Relaxed structures from a DFT study of interstitial O in amorphous In-Zn oxide (In:Zn = 1:3)

They can include metastable forms and reference structures, such as a clean host or a free molecule. Learned potentials proposed many of the starting structures, and made any amorphous part.

A periodic cell (In18O82Zn54), relaxed in r2SCAN:
154
Lattice="12.3963 0 0 0 12.3963 0 0 0 12.3963" pbc="T T T"
O 3.915 9.865 0.009
Zn 5.498 2.062 0.11
O 2.577 4.52 0.12
In 10.106 6.84 0.186
O 1.776 7.256 0.184
O 10.451 2.14 0.26
O 11.134 8.751 0.253
O 1.584 1.492 0.363
Zn 7.25 4.456 0.415
Zn 5.138 11.378 0.368
O 9.084 5.049 0.611
Zn 0.649 5.7 1.006
Zn 3.337 8.168 0.956
O 1.238 10.28 1.128
Zn 12.29 2.078 1.245
Zn 8.716 2.231 1.151
O 4.67 6.646 1.229
O 4.654 0.718 1.327
O 5.677 3.721 1.344
Zn 6.933 8.884 1.267
Zn 12.234 11.575 1.391
O 8.725 8.104 1.524
O 6.556 10.762 1.551
In 8.526 11.247 1.708
In 3.789 4.69 1.758
Zn 2.787 1 1.858
O 12.069 3.888 1.875
O 11.373 6.569 2.01
Zn 10.497 8.994 2.082
O 8.014 0.736 2.177
O 10.477 10.955 2.296
In 10.195 4.648 2.385
O 1.977 5.523 2.578
Zn 6.019 0.457 2.713
O 12.124 0.665 2.683
O 8.591 3.365 2.806
O 3.363 8.465 2.869
Zn 2.055 9.955 2.904
O 6.858 5.964 3.112
O 2.26 2.462 3.216
In 5.176 7.246 3.259
O 2.329 11.924 3.29
Zn 0.908 4.04 3.404
O 6.661 8.708 3.442
In 6.439 3.951 3.458
In 8.347 7.36 3.561
O 4.405 4.449 3.763
Zn 8.419 1.714 3.864
O 10.079 8.581 3.924
Zn 10.804 12.121 3.863
O 6.487 1.948 4.012
O 0.837 8.567 3.972
O 9.794 5.736 4.134
In 2.229 6.93 4.106
In 11.563 7.052 4.13
In 1.065 1.067 4.29
O 5.57 11.763 4.293
Zn 6.695 10.266 4.628
Zn 3.529 3.03 4.664
Zn 3.688 11.694 4.67
O 8.51 10.984 4.83
O 9.867 1.069 4.892
O 12.356 2.896 4.853
O 0.607 5.697 4.901
O 4.095 6.929 5.038
O 11.821 10.973 5.34
O 3.954 1.244 5.434
Zn 8.433 5.13 5.486
Zn 5.864 0.911 5.574
In 10.063 9.836 5.634
O 2.97 10.127 5.591
O 6.606 4.342 5.696
O 8.13 7.064 5.745
Zn 10.698 2.576 5.819
In 0.954 9.536 5.884
Zn 8.632 0.063 6.144
Zn 0.78 4.106 6.157
O 11.459 7.951 6.168
O 1.24 0.59 6.304
Zn 5.128 5.463 6.26
O 2.639 3.551 6.411
O 9.267 3.744 6.509
In 4.155 8.704 6.468
O 1.732 7.567 6.608
O 6.009 9.874 6.56
Zn 9.784 7.18 6.79
O 7.225 1.11 6.881
Zn 7.414 3.043 6.989
Zn 12.243 11.955 7.139
In 2.937 1.415 7.216
Zn 0.104 6.629 7.238
O 5.375 7.191 7.158
In 7.167 8.221 7.24
O 9.102 9.02 7.328
O 10.026 11.713 7.348
O 2.669 7.772 7.746
O 11.097 2.314 7.778
O 12.378 4.788 7.83
O 1.083 10.312 7.919
Zn 10.429 4.231 8.107
O 4.214 0.02 8.274
Zn 2.776 4.285 8.256
O 4.626 4.839 8.273
Zn 5.646 10.918 8.271
O 9.805 6.162 8.368
Zn 10.343 0.772 8.626
Zn 9.165 10.508 8.605
Zn 0.312 2.286 8.783
Zn 2.764 11.047 8.844
O 2.246 2.366 8.927
O 7.165 3.661 8.86
Zn 5.014 6.654 8.97
O 4.241 9.729 9
O 12.197 0.162 9.115
O 0.018 7.327 9.123
O 7.011 7.283 9.132
Zn 1.546 8.528 9.13
O 7.364 10.381 9.366
Zn 10.588 7.796 9.479
Zn 12.321 10.681 9.625
O 10.588 9.776 9.726
Zn 5.425 3.917 9.805
In 8.243 5.669 9.757
O 2.031 4.935 9.917
Zn 0.205 5.541 9.908
O 9.018 0.684 10.026
O 9.692 4.014 10.064
Zn 4.254 0.694 10.16
In 8.218 2.56 10.22
Zn 7.623 8.64 10.428
O 2.492 12.164 10.542
O 4.199 7.128 10.623
O 0.163 2.62 10.725
O 1.216 9.612 10.663
O 9.168 7.401 10.789
Zn 4.637 9.087 10.765
Zn 7.496 11.78 10.764
O 4.413 2.581 10.859
Zn 0.717 0.627 11.042
In 2.256 3.031 11.13
O 6.576 5.181 11.082
O 5.76 12.381 11.187
Zn 2.704 6.114 11.298
Zn 11.04 3.714 11.528
Zn 10.444 10.182 11.605
Zn 10.158 0.512 11.672
O 11.763 5.543 11.695
Zn 5.66 6.661 11.934
O 6.343 8.515 11.85
Zn 2.292 10.813 11.909
O 11.747 11.812 11.872
O 8.92 11.302 12.045
O 7.425 2.481 12.098
Zn 0.617 8.724 12.341

A periodic cell (In18O82Zn54), relaxed in HSE06:
154
Lattice="12.3963 0 0 0 12.3963 0 0 0 12.3963" pbc="T T T"
O 3.922 9.872 0.024
Zn 5.49 2.084 0.113
O 2.65 4.502 0.107
In 10.102 6.837 0.189
O 1.779 7.257 0.176
O 11.127 8.74 0.249
O 10.45 2.139 0.259
O 1.582 1.504 0.376
Zn 7.256 4.463 0.409
Zn 5.159 11.385 0.371
O 9.093 5.056 0.623
Zn 0.632 5.736 1.021
Zn 3.339 8.165 0.958
O 1.233 10.272 1.132
Zn 8.717 2.248 1.154
O 4.69 6.657 1.241
O 4.661 0.727 1.327
Zn 12.285 2.079 1.266
O 5.685 3.74 1.349
Zn 6.951 8.882 1.263
Zn 12.226 11.564 1.395
O 8.724 8.076 1.533
O 6.588 10.758 1.544
In 8.535 11.279 1.669
In 3.805 4.712 1.759
Zn 2.79 1.005 1.868
O 12.05 3.892 1.89
O 11.367 6.58 2.02
Zn 10.48 8.98 2.083
O 8.021 0.744 2.173
O 10.456 10.942 2.291
In 10.19 4.661 2.389
O 1.987 5.531 2.553
Zn 6.023 0.464 2.716
O 12.12 0.649 2.698
O 8.592 3.381 2.806
O 3.357 8.461 2.868
Zn 2.056 9.959 2.906
O 2.245 2.458 3.23
O 6.845 5.964 3.152
In 5.176 7.254 3.264
O 2.326 11.93 3.298
Zn 0.905 4.049 3.4
O 6.658 8.7 3.441
In 6.422 3.952 3.455
In 8.339 7.354 3.564
O 4.396 4.434 3.752
Zn 8.419 1.731 3.855
O 10.072 8.56 3.929
Zn 10.793 12.105 3.868
O 6.486 1.959 3.998
O 0.832 8.558 3.983
O 9.788 5.74 4.128
In 2.221 6.934 4.077
In 11.558 7.044 4.141
In 1.057 1.075 4.291
O 5.568 11.765 4.288
Zn 6.699 10.272 4.62
Zn 3.515 3.025 4.67
Zn 3.684 11.701 4.679
O 9.859 1.068 4.885
O 12.356 2.891 4.864
O 0.619 5.69 4.862
O 8.518 10.967 4.851
O 4.077 6.932 5.019
O 11.806 10.939 5.349
O 3.952 1.242 5.45
Zn 8.418 5.116 5.464
Zn 5.864 0.923 5.559
In 10.057 9.807 5.623
O 2.966 10.11 5.576
O 6.6 4.325 5.694
O 8.115 7.052 5.744
Zn 10.698 2.564 5.826
In 0.958 9.537 5.878
Zn 8.647 0.054 6.148
Zn 0.781 4.116 6.151
O 11.44 7.918 6.164
O 1.237 0.578 6.291
Zn 5.14 5.45 6.279
O 2.633 3.543 6.419
In 4.148 8.681 6.427
O 9.273 3.756 6.507
O 1.718 7.586 6.616
O 5.988 9.847 6.554
Zn 9.76 7.169 6.788
O 7.233 1.113 6.856
Zn 7.431 3.04 6.999
O 5.363 7.189 7.147
Zn 12.238 11.946 7.138
In 2.919 1.409 7.212
In 7.154 8.211 7.222
Zn 0.096 6.642 7.26
O 9.084 9.016 7.304
O 10.036 11.721 7.362
O 2.652 7.796 7.709
O 11.099 2.32 7.786
O 12.379 4.797 7.822
O 1.075 10.313 7.911
Zn 10.433 4.237 8.102
O 4.194 0.021 8.268
Zn 2.784 4.266 8.269
O 4.627 4.839 8.286
Zn 5.625 10.892 8.268
O 9.806 6.171 8.378
Zn 10.346 0.778 8.63
Zn 9.174 10.489 8.589
Zn 0.311 2.276 8.801
O 2.249 2.356 8.923
O 7.18 3.653 8.873
Zn 2.761 11.057 8.857
Zn 5.02 6.655 8.966
O 4.226 9.736 9.027
O 12.199 0.168 9.121
O 0.025 7.329 9.14
O 7.022 7.278 9.107
Zn 1.54 8.542 9.117
O 7.372 10.379 9.353
Zn 10.591 7.792 9.49
Zn 12.319 10.688 9.626
O 10.59 9.772 9.726
Zn 5.44 3.912 9.806
In 8.252 5.679 9.756
O 2.032 4.926 9.928
Zn 0.217 5.545 9.918
O 9.017 0.717 10.029
O 9.695 4.03 10.072
Zn 4.256 0.687 10.159
In 8.234 2.584 10.24
Zn 7.619 8.634 10.411
O 4.206 7.127 10.624
O 2.489 12.166 10.557
O 0.181 2.628 10.738
O 1.216 9.617 10.659
Zn 7.505 11.79 10.733
O 9.165 7.393 10.796
Zn 4.635 9.087 10.781
O 4.413 2.576 10.852
Zn 0.727 0.634 11.061
In 2.264 3.034 11.133
O 6.595 5.196 11.079
O 5.765 12.367 11.176
Zn 2.722 6.1 11.309
Zn 11.045 3.719 11.538
Zn 10.451 10.182 11.604
Zn 10.168 0.516 11.661
O 11.763 5.55 11.707
O 6.354 8.52 11.845
Zn 5.663 6.673 11.927
Zn 2.297 10.797 11.91
O 11.749 11.813 11.875
O 8.927 11.309 12.025
O 7.427 2.494 12.098
Zn 0.614 8.726 12.336

A periodic cell (In18O82Zn54, charge -1, net moment 1 μB), relaxed in r2SCAN:
154
Lattice="12.3963 0 0 0 12.3963 0 0 0 12.3963" pbc="T T T"
Zn 5.508 2.045 0.083
O 2.551 4.51 0.132
O 3.903 9.864 0.137
O 10.466 2.159 0.235
In 10.093 6.858 0.157
O 1.757 7.263 0.192
O 11.126 8.764 0.238
O 1.582 1.506 0.373
Zn 7.279 4.423 0.409
Zn 5.118 11.394 0.382
O 9.091 5.061 0.597
Zn 0.642 5.715 1.015
Zn 3.299 8.127 1.032
Zn 8.741 2.203 1.138
O 1.227 10.299 1.115
Zn 12.29 2.092 1.241
O 4.655 0.73 1.343
O 5.685 3.716 1.306
O 4.66 6.622 1.263
Zn 6.912 8.891 1.335
Zn 12.223 11.579 1.387
O 8.729 8.125 1.532
O 6.559 10.789 1.556
In 8.546 11.214 1.669
In 3.772 4.663 1.764
Zn 2.785 1.001 1.862
O 12.07 3.907 1.857
O 11.349 6.582 1.985
Zn 10.533 8.969 2.091
O 8.064 0.707 2.166
O 10.482 10.935 2.304
In 10.192 4.657 2.365
O 1.982 5.544 2.588
Zn 6.052 0.409 2.697
O 12.097 0.671 2.673
O 8.609 3.343 2.785
O 3.349 8.458 2.935
Zn 2.03 9.953 2.892
O 6.873 5.936 3.105
O 2.225 2.466 3.21
In 5.169 7.199 3.268
O 2.317 11.936 3.277
In 6.455 3.913 3.425
Zn 0.89 4.059 3.406
O 6.634 8.69 3.448
In 8.338 7.354 3.559
O 4.426 4.341 3.72
Zn 8.444 1.69 3.849
O 0.739 8.599 3.842
O 10.049 8.58 3.93
Zn 10.807 12.103 3.866
O 6.518 1.911 3.986
O 9.78 5.728 4.115
In 11.537 7.057 4.123
In 2.161 6.948 4.158
In 1.047 1.06 4.281
O 5.572 11.75 4.288
Zn 3.501 3.004 4.659
Zn 6.638 10.226 4.688
Zn 3.689 11.673 4.655
O 12.323 2.863 4.845
O 0.524 5.629 4.847
O 9.86 1.035 4.91
O 8.462 10.939 4.88
O 4.096 6.745 4.97
O 11.811 10.967 5.343
O 3.954 1.232 5.425
Zn 8.428 5.12 5.473
O 2.969 10.132 5.545
Zn 5.863 0.907 5.552
In 10.054 9.821 5.646
O 6.618 4.292 5.67
O 8.143 7.047 5.745
Zn 10.681 2.558 5.826
In 0.958 9.511 5.822
Zn 0.733 4.078 6.149
Zn 8.608 0.034 6.153
O 11.464 7.962 6.163
O 1.22 0.601 6.301
Zn 5.138 5.391 6.256
O 1.866 7.645 6.304
O 2.605 3.53 6.398
In 3.936 8.491 6.395
O 9.274 3.749 6.513
O 5.883 9.817 6.583
Zn 9.805 7.186 6.786
O 7.212 1.1 6.879
Zn 7.428 3.026 6.983
Zn 0.362 6.709 7.128
O 5.375 7.127 7.065
Zn 12.257 11.922 7.133
In 2.926 1.405 7.201
In 7.113 8.2 7.209
O 9.059 9.008 7.328
O 10.016 11.705 7.356
O 11.104 2.345 7.79
O 0.01 4.875 7.791
O 1.109 10.325 7.909
Zn 10.461 4.272 8.095
Zn 2.741 4.269 8.246
Zn 5.613 10.877 8.231
O 4.188 0.018 8.266
O 4.565 4.887 8.282
O 9.805 6.178 8.368
O 3.336 8.237 8.449
Zn 10.338 0.781 8.604
Zn 9.15 10.49 8.604
Zn 0.317 2.236 8.791
O 7.141 3.68 8.831
O 2.244 2.362 8.92
Zn 4.811 6.789 8.922
Zn 2.725 11.082 8.875
O 0.081 7.369 9.043
O 12.189 0.162 9.105
O 6.943 7.325 9.13
Zn 1.607 8.524 9.121
Zn 10.625 7.793 9.438
O 4.308 9.988 9.392
O 7.36 10.404 9.377
Zn 12.329 10.671 9.598
In 8.212 5.714 9.717
O 10.601 9.77 9.701
Zn 5.406 3.985 9.792
Zn 0.205 5.578 9.849
O 2.025 4.948 9.919
O 9.005 0.721 10.004
O 9.685 4.044 10.043
Zn 4.258 0.699 10.152
In 8.207 2.603 10.201
Zn 7.6 8.657 10.422
O 2.485 12.202 10.575
O 0.166 2.616 10.724
O 1.206 9.638 10.668
Zn 7.477 11.814 10.746
O 4.413 2.602 10.838
O 4.267 7.057 10.77
O 9.172 7.427 10.752
Zn 4.672 8.993 10.961
Zn 0.711 0.627 11.073
In 2.256 3.033 11.123
O 6.621 5.153 11.078
O 5.761 0.048 11.231
Zn 2.701 6.106 11.321
Zn 11.045 3.74 11.494
Zn 10.147 0.536 11.641
O 11.761 5.574 11.646
Zn 10.45 10.193 11.577
O 6.396 8.47 11.919
Zn 2.317 10.801 11.904
O 11.724 11.831 11.873
Zn 5.721 6.594 12.006
O 8.918 11.312 12.01
O 7.45 2.461 12.09
Zn 0.612 8.745 12.333

A periodic cell (In18O82Zn54, charge -1, net moment 1 μB), relaxed in HSE06:
154
Lattice="12.3963 0 0 0 12.3963 0 0 0 12.3963" pbc="T T T"
Zn 5.5 2.065 0.086
O 2.596 4.497 0.137
O 3.911 9.871 0.136
O 10.466 2.156 0.235
In 10.096 6.849 0.156
O 1.761 7.264 0.192
O 11.117 8.753 0.234
O 1.581 1.514 0.385
Zn 7.283 4.431 0.403
Zn 5.141 11.4 0.382
O 9.103 5.061 0.605
Zn 0.636 5.74 1.032
Zn 3.304 8.129 1.034
Zn 8.742 2.226 1.139
O 1.222 10.289 1.12
O 4.661 0.735 1.34
Zn 12.285 2.09 1.262
O 5.688 3.737 1.311
O 4.679 6.636 1.275
Zn 6.935 8.888 1.323
Zn 12.213 11.566 1.389
O 8.727 8.085 1.535
O 6.59 10.782 1.545
In 8.551 11.256 1.639
In 3.784 4.692 1.772
Zn 2.787 1.003 1.873
O 12.054 3.908 1.873
O 11.347 6.585 1.991
Zn 10.503 8.96 2.085
O 8.061 0.724 2.159
O 10.457 10.926 2.295
In 10.19 4.668 2.368
O 1.99 5.552 2.587
Zn 6.05 0.422 2.701
O 12.097 0.652 2.688
O 8.608 3.364 2.784
O 3.344 8.456 2.935
Zn 2.028 9.953 2.895
O 6.856 5.938 3.142
O 2.212 2.458 3.225
In 5.167 7.217 3.277
O 2.316 11.938 3.288
In 6.437 3.918 3.423
Zn 0.89 4.063 3.403
O 6.637 8.685 3.442
In 8.33 7.345 3.56
O 4.416 4.325 3.714
Zn 8.441 1.711 3.838
O 0.737 8.589 3.854
O 10.041 8.561 3.928
Zn 10.798 12.087 3.871
O 6.514 1.926 3.976
O 9.777 5.733 4.107
In 11.535 7.053 4.123
In 2.157 6.954 4.156
In 1.042 1.062 4.282
O 5.572 11.752 4.282
Zn 3.492 2.994 4.665
Zn 6.645 10.232 4.681
Zn 3.688 11.672 4.665
O 0.529 5.634 4.832
O 9.852 1.038 4.896
O 12.327 2.859 4.854
O 8.475 10.927 4.889
O 4.086 6.757 4.96
O 11.797 10.934 5.35
O 3.951 1.226 5.442
Zn 5.863 0.916 5.538
Zn 8.415 5.108 5.453
O 2.966 10.116 5.543
In 10.049 9.793 5.631
O 6.611 4.281 5.67
O 8.131 7.037 5.741
Zn 10.682 2.546 5.83
In 0.961 9.505 5.818
Zn 0.74 4.083 6.144
Zn 8.625 0.027 6.151
O 11.447 7.939 6.153
O 1.219 0.588 6.289
Zn 5.145 5.391 6.262
O 1.859 7.652 6.305
O 2.604 3.52 6.406
In 3.924 8.481 6.394
O 9.278 3.756 6.506
O 5.883 9.8 6.577
Zn 9.787 7.175 6.783
O 7.221 1.102 6.853
Zn 7.439 3.026 6.99
Zn 0.349 6.713 7.126
O 5.363 7.131 7.058
Zn 12.252 11.911 7.131
In 2.911 1.397 7.198
In 7.106 8.19 7.191
O 9.047 9.003 7.303
O 10.024 11.714 7.366
O 11.108 2.349 7.794
O 0.012 4.878 7.785
O 1.102 10.323 7.906
Zn 10.462 4.276 8.086
Zn 5.604 10.861 8.224
O 4.174 0.018 8.263
Zn 2.754 4.247 8.262
O 4.569 4.886 8.292
O 9.8 6.181 8.373
O 3.346 8.258 8.453
Zn 10.341 0.785 8.607
Zn 9.158 10.473 8.585
Zn 0.316 2.227 8.807
O 7.151 3.664 8.846
O 2.248 2.349 8.917
Zn 4.822 6.786 8.921
Zn 2.721 11.093 8.883
O 0.083 7.366 9.043
O 12.191 0.165 9.108
O 6.959 7.317 9.105
Zn 1.593 8.544 9.099
Zn 10.627 7.788 9.443
O 4.29 9.967 9.373
O 7.367 10.403 9.365
Zn 12.323 10.677 9.604
In 8.223 5.721 9.721
O 10.598 9.766 9.702
Zn 5.419 3.981 9.794
Zn 0.22 5.582 9.849
O 2.028 4.934 9.934
O 9.007 0.749 10.007
O 9.687 4.054 10.048
Zn 4.256 0.697 10.153
In 8.222 2.621 10.22
Zn 7.598 8.649 10.404
O 2.483 12.198 10.586
O 0.183 2.62 10.735
O 1.2 9.639 10.667
Zn 7.486 11.823 10.72
O 4.405 2.602 10.838
O 4.266 7.056 10.766
O 9.174 7.417 10.759
Zn 4.663 8.994 10.96
Zn 0.723 0.632 11.091
In 2.259 3.04 11.134
O 6.638 5.17 11.076
O 5.767 0.04 11.219
Zn 2.712 6.095 11.336
Zn 11.05 3.744 11.502
Zn 10.158 0.537 11.631
Zn 10.45 10.189 11.577
O 11.764 5.578 11.65
O 6.402 8.48 11.905
Zn 2.316 10.782 11.902
O 11.728 11.829 11.873
Zn 5.721 6.613 11.996
O 8.925 11.321 11.996
O 7.449 2.475 12.089
Zn 0.607 8.742 12.331

A periodic cell (In18O82Zn54, charge -2), relaxed in r2SCAN:
154
Lattice="12.3963 0 0 0 12.3963 0 0 0 12.3963" pbc="T T T"
Zn 5.492 2.069 0.041
O 3.938 9.838 -0.001
O 2.57 4.465 0.079
O 1.781 7.21 0.242
O 1.581 1.608 0.274
O 10.423 2.192 0.263
O 11.174 8.795 0.327
Zn 5.097 11.396 0.309
Zn 7.215 4.436 0.391
In 9.899 7.087 0.373
O 8.933 5.231 0.623
Zn 0.522 5.678 0.966
Zn 3.335 8.179 0.974
Zn 12.269 2.082 1.147
O 1.264 10.322 1.086
Zn 8.688 2.018 1.154
O 4.646 0.739 1.309
O 5.609 3.751 1.271
O 4.635 6.653 1.285
Zn 6.627 8.911 1.319
Zn 12.293 11.665 1.345
O 8.563 8.467 1.543
O 6.543 10.841 1.504
Zn 2.918 1.458 1.601
In 3.718 4.727 1.736
In 8.649 10.843 1.791
O 12.02 3.85 1.886
O 11.231 6.459 1.957
O 8.231 0.477 2.214
In 10.103 4.603 2.276
Zn 11.256 9.056 2.307
O 10.673 10.926 2.312
Zn 6.188 0.294 2.554
O 1.851 5.449 2.63
O 12.219 0.714 2.673
O 8.538 3.295 2.702
O 3.32 8.455 2.919
Zn 1.841 9.796 2.866
O 6.849 5.997 3.14
O 2.314 2.387 3.218
O 0.46 8.377 3.207
Zn 0.884 3.916 3.37
In 6.438 3.947 3.365
In 5.107 7.179 3.373
In 8.294 7.476 3.548
O 6.516 8.732 3.454
O 4.404 4.404 3.682
Zn 8.396 1.649 3.824
O 6.472 1.923 3.805
Zn 10.768 12.14 3.824
O 10.057 8.562 3.85
In 2.05 7.042 4.017
O 2.077 11.416 3.964
O 9.698 5.674 4.069
In 11.439 6.939 4.154
O 5.665 11.784 4.218
In 1.12 1.012 4.292
Zn 3.505 3.131 4.737
Zn 6.783 10.28 4.674
O 8.676 10.933 4.676
Zn 3.866 11.623 4.662
O 9.867 1.1 4.858
O 0.061 2.905 4.896
O 3.953 6.715 5.05
O 0.604 5.876 5.185
Zn 5.842 1.02 5.427
O 3.923 1.316 5.443
O 11.792 11.123 5.378
Zn 8.397 5.174 5.465
O 6.608 4.333 5.644
O 1.716 8.459 5.631
In 10.19 9.754 5.635
Zn 10.691 2.598 5.765
O 8.073 7.104 5.751
In 1.424 10.524 5.917
O 11.333 7.885 6.094
Zn 8.592 12.349 6.087
Zn 0.738 4.215 6.237
O 3.621 10.413 6.196
O 1.325 0.406 6.309
Zn 5.223 5.545 6.275
O 2.618 3.648 6.497
O 9.304 3.78 6.514
In 3.606 8.323 6.575
O 6.524 10.196 6.612
O 7.246 1.163 6.675
Zn 9.752 7.134 6.831
Zn 0.605 7.253 6.915
Zn 11.896 0.02 7.026
Zn 7.437 3.045 6.952
O 5.35 7.38 7.103
In 2.912 1.522 7.262
In 7.17 8.369 7.295
O 9.186 8.983 7.35
O 9.896 11.713 7.385
O 11.19 1.896 7.553
Zn 5.085 10.895 7.603
O 2.473 7.017 7.859
O 12.28 4.453 8.005
O 1.355 10.078 7.995
Zn 10.338 4.285 8.106
Zn 2.774 4.989 8.067
O 4.715 4.948 8.208
O 4.129 0.078 8.28
O 9.716 6.142 8.415
Zn 0.227 2.594 8.687
Zn 9.203 10.433 8.653
Zn 10.317 0.667 8.802
O 7.106 3.567 8.822
O -0.001 7.306 8.91
O 2.092 2.156 9.003
Zn 5.064 6.757 8.96
O 4.211 9.643 8.975
Zn 2.771 11.023 8.975
O 7.005 7.28 9.133
O 12.138 12.307 9.078
Zn 1.746 8.274 9.174
Zn 12.392 10.415 9.377
Zn 10.609 7.716 9.476
O 7.579 10.23 9.621
Zn 5.356 3.911 9.714
Zn 0.177 5.555 9.757
In 8.21 5.663 9.818
O 10.66 9.671 9.765
O 2.032 4.904 9.867
O 9.628 3.948 10.023
Zn 4.296 0.679 10.137
O 8.985 0.675 10.135
In 8.132 2.516 10.225
Zn 7.669 8.577 10.547
O 4.152 7.094 10.626
O 1.3 9.465 10.634
O 2.529 12.146 10.604
Zn 0.671 0.584 10.749
O 0.051 2.551 10.652
Zn 4.681 9.065 10.73
O 4.406 2.579 10.796
O 9.186 7.344 10.837
Zn 7.511 11.671 10.866
In 2.203 3.026 10.995
O 6.515 5.135 11.042
O 5.81 0.067 11.224
Zn 2.632 6.081 11.289
Zn 11.04 3.727 11.445
O 11.822 5.5 11.602
Zn 10.564 10.238 11.595
Zn 10.137 0.497 11.783
Zn 5.575 6.581 11.943
O 6.277 8.414 11.886
Zn 2.284 10.765 11.885
O 11.792 11.888 11.873
O 7.428 2.483 12.14
O 8.998 11.27 12.146
Zn 0.623 8.662 12.284

A periodic cell (In18O82Zn54, charge -2), relaxed in HSE06:
154
Lattice="12.3963 0 0 0 12.3963 0 0 0 12.3963" pbc="T T T"
Zn 5.485 2.094 0.034
O 3.941 9.847 0.019
O 2.65 4.439 0.065
O 1.783 7.203 0.238
O 1.577 1.629 0.279
O 10.421 2.194 0.258
O 11.165 8.787 0.323
Zn 5.111 11.41 0.314
Zn 7.222 4.44 0.384
In 9.854 7.117 0.4
O 8.929 5.254 0.638
Zn 0.495 5.701 0.97
Zn 3.329 8.176 0.979
O 1.257 10.309 1.094
Zn 8.686 2.042 1.154
Zn 12.259 2.082 1.162
O 4.65 0.758 1.301
O 5.619 3.774 1.277
O 4.649 6.664 1.294
Zn 6.638 8.921 1.322
Zn 12.28 11.646 1.352
O 6.557 10.846 1.51
Zn 2.913 1.461 1.602
O 8.56 8.47 1.562
In 3.732 4.749 1.741
In 8.647 10.876 1.765
O 11.994 3.853 1.898
O 11.21 6.472 1.952
O 8.23 0.491 2.205
In 10.094 4.622 2.275
Zn 11.235 9.04 2.308
O 10.651 10.914 2.315
Zn 6.181 0.307 2.56
O 1.853 5.443 2.615
O 12.216 0.697 2.683
O 8.536 3.317 2.698
O 3.306 8.442 2.921
Zn 1.83 9.788 2.878
O 2.299 2.359 3.232
O 6.835 6.003 3.172
O 0.445 8.36 3.208
Zn 0.881 3.904 3.357
In 6.422 3.953 3.361
In 5.104 7.197 3.373
O 6.514 8.73 3.463
In 8.281 7.476 3.565
O 4.391 4.375 3.673
Zn 8.397 1.667 3.809
O 6.473 1.937 3.795
Zn 10.756 12.127 3.834
O 10.044 8.547 3.86
In 2.038 7.031 4.001
O 2.069 11.406 3.981
O 9.698 5.682 4.062
In 11.431 6.94 4.158
O 5.651 11.787 4.214
In 1.106 0.999 4.297
Zn 3.494 3.108 4.739
Zn 6.785 10.298 4.68
O 8.684 10.933 4.695
Zn 3.858 11.629 4.7
O 9.861 1.106 4.849
O 0.062 2.894 4.895
O 3.948 6.709 5.024
O 0.598 5.87 5.158
Zn 5.849 1.026 5.412
Zn 8.394 5.161 5.448
O 11.788 11.104 5.391
O 3.926 1.305 5.465
O 6.61 4.324 5.638
O 1.709 8.453 5.614
In 10.19 9.742 5.622
Zn 10.693 2.586 5.774
O 8.072 7.09 5.758
In 1.421 10.511 5.919
O 11.326 7.874 6.09
Zn 8.615 12.356 6.098
Zn 0.741 4.21 6.221
O 3.608 10.381 6.201
O 1.325 0.396 6.302
Zn 5.239 5.544 6.28
O 2.613 3.636 6.5
O 9.314 3.79 6.518
In 3.595 8.294 6.535
O 6.5 10.171 6.611
O 7.255 1.169 6.653
Zn 9.744 7.143 6.841
Zn 0.602 7.255 6.908
Zn 11.903 0.01 7.041
Zn 7.449 3.044 6.957
O 5.342 7.386 7.087
In 2.902 1.507 7.263
In 7.165 8.36 7.275
O 9.172 8.993 7.316
O 9.905 11.724 7.404
O 11.206 1.892 7.554
Zn 5.064 10.854 7.623
O 2.476 7.016 7.836
O 12.284 4.454 7.995
O 1.344 10.085 7.991
Zn 10.341 4.306 8.107
Zn 2.786 4.982 8.067
O 4.723 4.956 8.207
O 4.114 0.067 8.275
O 9.721 6.159 8.431
Zn 9.216 10.415 8.642
Zn 0.24 2.601 8.686
Zn 10.325 0.674 8.803
O 7.109 3.54 8.828
Zn 5.064 6.768 8.949
O 0.015 7.306 8.914
O 2.104 2.153 9
O 4.189 9.641 9.004
Zn 2.761 11.029 8.981
O 7.014 7.283 9.112
Zn 1.755 8.294 9.149
O 12.14 12.305 9.09
Zn 12.39 10.416 9.386
Zn 10.631 7.708 9.505
O 7.593 10.237 9.613
Zn 5.369 3.908 9.704
Zn 0.207 5.551 9.747
In 8.223 5.689 9.83
O 10.663 9.662 9.768
O 2.053 4.894 9.869
O 9.621 3.969 10.027
Zn 4.296 0.671 10.133
O 8.992 0.708 10.136
In 8.144 2.539 10.237
Zn 7.66 8.582 10.53
O 0.066 2.551 10.647
O 4.158 7.092 10.626
O 1.299 9.463 10.635
O 2.526 12.143 10.618
Zn 0.676 0.588 10.755
O 4.411 2.574 10.781
Zn 4.669 9.065 10.753
Zn 7.522 11.689 10.837
O 9.183 7.349 10.854
In 2.211 3.025 10.992
O 6.538 5.151 11.036
O 5.811 0.051 11.212
Zn 2.653 6.061 11.303
Zn 11.053 3.724 11.437
O 11.862 5.477 11.591
Zn 10.566 10.24 11.596
Zn 10.148 0.502 11.772
Zn 5.58 6.595 11.935
O 6.286 8.422 11.886
Zn 2.281 10.748 11.888
O 11.793 11.887 11.881
O 7.427 2.492 12.134
O 9.001 11.278 12.135
Zn 0.619 8.655 12.282
